Relaxed structures: P4/nmm SmSF(001) on P42/nmc ZrO2(001)

4 cells of SmSF(001) on 5 of ZrO2(001), with [010] along [120]; the film is strained by +4.0% and +4.0% in the plane and −3.4% along its normal. The learned potential PET-MAD placed the film on the substrate, for up to three pairs of terminations. DFT then relaxed up to 6 Å on each side of the interface, with the rest of the substrate held and the rest of the film rigid, and the same atoms of each slab alone.

The interface (24 F, 70 O, 24 S, 24 Sm and 35 Zr atoms), relaxed in r2SCAN+rVV10:
177
Lattice="3.5958 7.1917 0 -7.1917 3.5958 0 0 0 50.4" pbc="T T F"
O -5.412 3.603 6.787
O -1.817 3.603 6.787
O 1.779 3.603 6.787
O -1.817 7.199 6.787
O 1.779 7.199 6.787
Zr -1.815 1.804 7.734
Zr -5.41 5.4 7.734
Zr -1.815 5.4 7.734
Zr 1.781 5.4 7.734
Zr -1.815 8.995 7.734
O -3.612 1.808 8.672
O -0.016 1.808 8.672
O -3.612 5.404 8.672
O -0.016 5.404 8.672
O -3.612 9 8.672
O -5.41 3.605 9.404
O -1.815 3.605 9.404
O 1.781 3.605 9.404
O -1.815 7.201 9.404
O 1.781 7.201 9.404
Zr -3.615 3.597 10.374
Zr -0.019 3.597 10.374
Zr -3.615 7.193 10.374
Zr -0.019 7.193 10.374
Zr 3.577 7.193 10.374
O -0.006 1.799 11.379
O -3.602 5.395 11.379
O -0.006 5.395 11.379
O -3.602 8.991 11.379
O -0.006 8.991 11.379
O -5.395 3.596 11.984
O -1.799 3.596 11.984
O 1.796 3.596 11.984
O -1.8 7.192 11.984
O 1.796 7.192 11.984
Zr -1.798 1.798 12.994
Zr -5.394 5.394 12.994
Zr -1.798 5.394 12.994
Zr 1.798 5.394 12.994
Zr -1.798 8.99 12.994
O -3.596 1.798 14.035
O 0 1.798 14.035
O -3.596 5.394 14.035
O 0 5.394 14.035
O -3.596 8.99 14.035
O -5.394 3.596 14.553
O -1.798 3.596 14.553
O 1.798 3.596 14.553
O -1.798 7.192 14.553
O 1.798 7.192 14.553
Zr 0 0 15.594
Zr -3.596 3.596 15.594
Zr 0 3.596 15.594
Zr -3.596 7.192 15.594
Zr 0 7.192 15.594
O -3.596 1.798 16.635
O 0 1.798 16.635
O -3.596 5.394 16.635
O 0 5.394 16.635
O -3.596 8.99 16.635
O -5.394 3.596 17.154
O -1.798 3.596 17.154
O 1.798 3.596 17.154
O -1.798 7.192 17.154
O 1.798 7.192 17.154
Zr -1.798 1.798 18.195
Zr -5.394 5.394 18.195
Zr -1.798 5.394 18.195
Zr 1.798 5.394 18.195
Zr -1.798 8.99 18.195
O -3.603 1.819 19.205
O -3.605 5.389 19.23
O 0.005 5.472 19.185
O 0.011 1.821 19.283
O -3.595 8.989 19.256
O -5.404 3.603 19.72
O 1.828 7.219 19.736
O -1.765 3.615 19.785
O 1.794 3.625 19.784
O -1.821 7.208 19.78
Zr -3.608 3.584 20.745
Zr -3.615 7.226 20.811
Zr 0.012 7.176 20.764
Zr -3.593 10.749 20.79
Zr 0.009 3.502 20.878
O -3.308 1.805 21.71
O 0.008 5.374 21.73
O -3.536 5.392 21.82
O -3.621 8.999 21.871
O 0.023 1.683 21.982
O -5.256 3.468 22.257
O 1.76 7.11 22.335
O -5.416 7.088 22.398
O -1.674 7.319 22.415
O -1.65 3.638 22.47
Zr -1.91 1.765 23.261
Zr 1.738 5.33 23.331
Zr -1.79 5.515 23.292
Zr -5.244 5.178 23.382
Zr -1.998 9.086 23.681
O -0.08 5.327 24.292
O -3.448 2.341 24.361
O -3.525 5.45 24.419
O -3.816 8.4 24.371
O -5.788 3.617 24.778
S 0.486 2.752 25.288
S 1.931 7.317 25.307
S -1.483 7.576 25.712
Sm -3.921 6.729 26.319
Sm -3.073 2.06 26.633
Sm 0.054 5.479 26.557
F 2.193 4.942 26.828
Sm -6.64 4.003 26.856
S -2.374 4.51 27.563
F -4.982 2.664 27.925
F -5.303 5.574 28.01
F -1.057 1.711 28.1
F 0.288 7.422 28.077
F -3.113 7.199 28.494
F -3.929 9.885 28.551
F 0.524 4.883 28.687
Sm -3.876 5.316 29.924
Sm -2.25 8.781 29.925
Sm -0.475 3.309 29.955
Sm 1.474 6.828 29.965
S -3.063 2.482 30.734
S -6.659 4.279 30.734
S -1.266 6.077 30.734
S -4.861 7.875 30.734
S -0.366 3.381 32.724
S -3.962 5.179 32.724
S 1.432 6.977 32.724
S -2.164 8.775 32.724
Sm -3.063 2.481 33.532
Sm -6.659 4.279 33.532
Sm -1.265 6.077 33.532
Sm -4.861 7.875 33.532
F -1.265 1.583 35.042
F -4.861 3.38 35.042
F -2.164 4.279 35.041
F 0.533 5.178 35.042
F -5.76 6.077 35.041
F -3.063 6.976 35.042
F -0.366 7.875 35.041
F -3.962 9.673 35.041
Sm -0.366 3.382 36.549
Sm -3.962 5.18 36.549
Sm 1.432 6.978 36.549
Sm -2.164 8.775 36.549
S -3.063 2.482 37.358
S -6.659 4.279 37.358
S -1.266 6.077 37.358
S -4.861 7.875 37.358
S -0.366 3.381 39.348
S -3.962 5.179 39.348
S 1.432 6.977 39.348
S -2.164 8.775 39.348
Sm -3.068 2.481 40.103
Sm -6.664 4.279 40.103
Sm -1.27 6.077 40.103
Sm -4.866 7.875 40.103
F -1.263 1.578 41.549
F -4.859 3.376 41.549
F -2.161 4.278 41.548
F 0.535 5.174 41.549
F -5.757 6.076 41.548
F -3.061 6.972 41.549
F -0.363 7.874 41.548
F -3.959 9.672 41.548
Sm -0.365 3.372 42.973
Sm -3.961 5.17 42.973
Sm 1.433 6.968 42.973
Sm -2.163 8.765 42.973
S -3.059 2.476 43.854
S -6.655 4.274 43.854
S -1.261 6.072 43.854
S -4.857 7.87 43.854

The strained slab of P4/nmm SmSF(001) alone (24 F, 24 S and 24 Sm atoms), relaxed in r2SCAN+rVV10:
72
Lattice="3.5958 7.1917 0 -7.1917 3.5958 0 0 0 30.72" pbc="T T F"
S -0.379 3.428 6.395
S -3.975 5.225 6.4
S 1.404 7.029 6.399
S -2.195 8.826 6.395
Sm -3.082 2.533 7.283
Sm -6.679 4.33 7.286
Sm -1.289 6.13 7.286
Sm -4.885 7.927 7.286
F -1.284 1.634 8.774
F -4.883 3.432 8.774
F -2.18 4.331 8.774
F 0.512 5.23 8.773
F -5.777 6.129 8.773
F -3.084 7.028 8.774
F -0.391 7.93 8.773
F -3.985 9.729 8.774
Sm -3.981 5.231 10.25
Sm 1.412 7.031 10.249
Sm -0.385 3.435 10.251
Sm -2.185 8.828 10.25
S -3.083 2.534 11.057
S -6.679 4.332 11.057
S -1.286 6.13 11.057
S -4.881 7.928 11.057
S -0.386 3.434 13.047
S -3.982 5.232 13.047
S 1.412 7.03 13.047
S -2.184 8.828 13.047
Sm -3.083 2.534 13.855
Sm -6.679 4.332 13.855
Sm -1.285 6.13 13.855
Sm -4.881 7.928 13.855
F -1.285 1.635 15.364
F -4.88 3.433 15.364
F -2.184 4.332 15.364
F 0.513 5.231 15.364
F -5.779 6.13 15.364
F -3.083 7.029 15.364
F -0.386 7.928 15.364
F -3.981 9.726 15.364
Sm -0.386 3.435 16.872
Sm -3.982 5.232 16.872
Sm 1.412 7.03 16.872
Sm -2.184 8.828 16.872
S -3.083 2.534 17.68
S -6.679 4.332 17.68
S -1.286 6.13 17.68
S -4.881 7.928 17.68
S -0.386 3.434 19.67
S -3.982 5.232 19.67
S 1.412 7.03 19.67
S -2.184 8.828 19.67
Sm -3.088 2.534 20.425
Sm -6.684 4.332 20.425
Sm -1.29 6.13 20.425
Sm -4.886 7.927 20.425
F -1.283 1.631 21.872
F -4.879 3.429 21.872
F -2.181 4.331 21.871
F 0.515 5.227 21.872
F -5.777 6.129 21.871
F -3.081 7.025 21.872
F -0.383 7.927 21.871
F -3.979 9.725 21.871
Sm -0.385 3.425 23.296
Sm -3.981 5.223 23.296
Sm 1.413 7.021 23.296
Sm -2.183 8.818 23.296
S -3.079 2.529 24.177
S -6.675 4.327 24.177
S -1.281 6.124 24.177
S -4.877 7.922 24.177
